Relaxed structures: Fm-3m Cu(100) on Fm-3m TmN(100)

9 cells of Cu(100) on 5 of TmN(100), with [01-1] along [01-3]; the film is strained by −0.3% and −0.3% in the plane and +0.4% along its normal. The learned potential PET-MAD placed the film on the substrate, for up to three pairs of terminations. DFT then relaxed up to 6 Å on each side of the interface, with the rest of the substrate held and the rest of the film rigid, and the same atoms of each slab alone.

The interface (Cu63N50Tm50), relaxed in r2SCAN+rVV10:
163
Lattice="3.3775 6.755 0 -6.755 3.3775 0 0 0 48" pbc="T T F"
Tm -1.689 1.687 6.583
N -3.381 3.375 6.635
N -0.003 3.375 6.635
Tm -5.066 5.064 6.583
Tm -1.689 5.064 6.583
Tm 1.689 5.064 6.583
N -3.381 6.753 6.635
N -0.003 6.753 6.635
N 3.374 6.753 6.635
Tm -1.689 8.442 6.583
N -1.692 1.689 8.985
Tm -6.754 3.377 9.004
Tm -3.376 3.377 9.004
Tm 0.001 3.377 9.004
N -5.069 5.067 8.985
N -1.692 5.067 8.985
N 1.686 5.067 8.985
Tm -3.376 6.754 9.004
Tm 0.001 6.754 9.004
N -1.692 8.444 8.985
N 0 0 11.496
Tm -1.689 1.689 11.496
N -3.377 3.377 11.496
N 0 3.378 11.496
Tm -5.066 5.066 11.496
Tm -1.689 5.066 11.496
Tm 1.689 5.066 11.496
N -3.377 6.755 11.496
N 0 6.755 11.496
Tm -1.689 8.444 11.496
Tm 0 0 13.884
N -1.689 1.689 13.884
Tm -3.377 3.377 13.884
Tm 0 3.378 13.884
N -5.066 5.066 13.884
N -1.689 5.066 13.884
N 1.689 5.066 13.884
Tm -3.377 6.755 13.884
Tm 0 6.755 13.884
N -1.689 8.444 13.884
N 0 0 16.272
Tm -1.689 1.689 16.272
N -3.377 3.377 16.272
N 0 3.378 16.272
Tm -5.066 5.066 16.272
Tm -1.689 5.066 16.272
Tm 1.689 5.066 16.272
N -3.377 6.755 16.272
N 0 6.755 16.272
Tm -1.689 8.444 16.272
Tm 0 0 18.66
N -1.689 1.689 18.66
Tm -3.377 3.377 18.66
Tm 0 3.378 18.66
N -5.066 5.066 18.66
N -1.689 5.066 18.66
N 1.689 5.066 18.66
Tm -3.377 6.755 18.66
Tm 0 6.755 18.66
N -1.689 8.444 18.66
N 0 0 21.049
Tm -1.689 1.689 21.049
N -3.377 3.377 21.049
N 0 3.378 21.049
Tm -5.066 5.066 21.049
Tm -1.689 5.066 21.049
Tm 1.689 5.066 21.049
N -3.377 6.755 21.049
N 0 6.755 21.049
Tm -1.689 8.444 21.049
Tm 0 0 23.437
N -1.689 1.689 23.437
Tm -3.377 3.377 23.437
Tm 0 3.378 23.437
N -5.066 5.066 23.437
N -1.689 5.066 23.437
N 1.689 5.066 23.437
Tm -3.377 6.755 23.437
Tm 0 6.755 23.437
N -1.689 8.444 23.437
N -0.002 0.007 25.829
Tm -1.682 1.685 25.832
N -3.371 3.381 25.83
N 0 3.377 25.847
Tm -5.061 5.073 25.832
Tm -1.693 5.059 25.832
Tm 1.682 5.071 25.832
N 0.003 6.749 25.829
N -3.383 6.752 25.828
Tm -1.688 8.444 25.799
N -1.689 8.445 28.036
N -1.653 1.647 28.164
Tm -3.409 3.367 28.181
Tm 0 3.377 28.197
N -1.729 5.033 28.161
N -5.023 5.101 28.162
N 1.656 5.108 28.16
Tm -3.345 6.769 28.176
Tm -0.011 6.787 28.179
Tm -3.364 10.101 28.178
Cu -1.403 1.373 30.273
Cu -1.986 4.807 30.262
Cu -4.755 5.357 30.267
Cu 1.424 5.36 30.257
Cu -3.487 2.454 30.823
Cu -5.799 3.256 30.814
Cu -0.914 6.897 30.82
Cu -3.225 7.7 30.812
Cu -0.001 3.382 30.875
Cu 0.409 1.62 32.406
Cu -1.751 2.99 32.416
Cu 1.778 3.78 32.396
Cu -4.032 4.087 32.413
Cu -0.381 5.151 32.406
Cu -2.692 6.072 32.413
Cu 2.691 6.095 32.402
Cu 0.706 7.435 32.424
Cu -1.675 8.457 32.56
Cu -1.136 1.158 34.248
Cu -3.365 2.32 34.235
Cu -5.671 3.389 34.231
Cu 0.016 3.389 34.205
Cu -2.216 4.542 34.247
Cu -4.511 5.617 34.245
Cu 1.167 5.619 34.244
Cu -1.057 6.766 34.233
Cu -3.366 7.838 34.229
Cu 0.577 1.701 36.039
Cu -1.675 2.827 36.039
Cu -3.926 3.953 36.039
Cu 1.703 3.953 36.039
Cu -0.549 5.078 36.039
Cu -2.801 6.204 36.039
Cu 2.828 6.204 36.039
Cu 0.577 7.33 36.039
Cu -1.675 8.456 36.039
Cu -1.112 1.139 37.799
Cu -3.364 2.264 37.799
Cu -5.615 3.39 37.799
Cu 0.014 3.39 37.799
Cu -2.238 4.516 37.799
Cu -4.489 5.642 37.799
Cu 1.14 5.642 37.799
Cu -1.112 6.768 37.799
Cu -3.364 7.894 37.799
Cu 0.575 1.699 39.582
Cu -1.677 2.825 39.582
Cu -3.929 3.951 39.582
Cu 1.7 3.951 39.582
Cu -0.551 5.076 39.582
Cu -2.803 6.202 39.582
Cu 2.826 6.202 39.582
Cu 0.575 7.328 39.582
Cu -1.677 8.454 39.582
Cu -1.114 1.135 41.307
Cu -3.365 2.261 41.307
Cu -5.617 3.387 41.307
Cu 0.012 3.387 41.307
Cu -2.239 4.513 41.307
Cu -4.491 5.638 41.307
Cu 1.138 5.639 41.307
Cu -1.114 6.764 41.307
Cu -3.365 7.89 41.307

The strained slab of Fm-3m Cu(100) alone (Cu63), relaxed in r2SCAN+rVV10:
63
Lattice="3.3775 6.755 0 -6.755 3.3775 0 0 0 24" pbc="T T F"
Cu -1.107 1.14 6.675
Cu -3.358 2.267 6.675
Cu -5.61 3.393 6.675
Cu 0.019 3.391 6.675
Cu -2.232 4.518 6.675
Cu -4.483 5.644 6.675
Cu 1.145 5.643 6.675
Cu -1.106 6.77 6.675
Cu -3.358 7.896 6.675
Cu 0.582 1.704 8.409
Cu -1.67 2.829 8.409
Cu -3.921 3.956 8.409
Cu 1.708 3.955 8.409
Cu -0.543 5.081 8.409
Cu -2.795 6.207 8.409
Cu 2.834 6.207 8.409
Cu 0.582 7.333 8.409
Cu -1.669 8.459 8.409
Cu -1.106 1.141 10.197
Cu -3.358 2.267 10.197
Cu -5.609 3.393 10.197
Cu 0.02 3.392 10.197
Cu -2.232 4.518 10.197
Cu -4.484 5.644 10.197
Cu 1.145 5.644 10.197
Cu -1.106 6.77 10.197
Cu -3.358 7.896 10.197
Cu 0.583 1.704 12
Cu -1.669 2.83 12
Cu -3.921 3.956 12
Cu 1.708 3.956 12
Cu -0.543 5.081 12
Cu -2.795 6.207 12
Cu 2.834 6.207 12
Cu 0.583 7.333 12
Cu -1.669 8.459 12
Cu -1.106 1.141 13.761
Cu -3.358 2.267 13.761
Cu -5.609 3.393 13.761
Cu 0.02 3.393 13.761
Cu -2.232 4.519 13.761
Cu -4.484 5.645 13.761
Cu 1.145 5.645 13.761
Cu -1.106 6.771 13.761
Cu -3.358 7.896 13.761
Cu 0.58 1.702 15.544
Cu -1.671 2.828 15.544
Cu -3.923 3.954 15.544
Cu 1.706 3.954 15.544
Cu -0.545 5.08 15.544
Cu -2.797 6.205 15.544
Cu 2.832 6.205 15.544
Cu 0.58 7.331 15.544
Cu -1.671 8.457 15.544
Cu -1.108 1.138 17.268
Cu -3.36 2.264 17.268
Cu -5.611 3.39 17.268
Cu 0.018 3.39 17.268
Cu -2.234 4.516 17.268
Cu -4.485 5.641 17.268
Cu 1.144 5.641 17.268
Cu -1.108 6.767 17.268
Cu -3.36 7.893 17.268
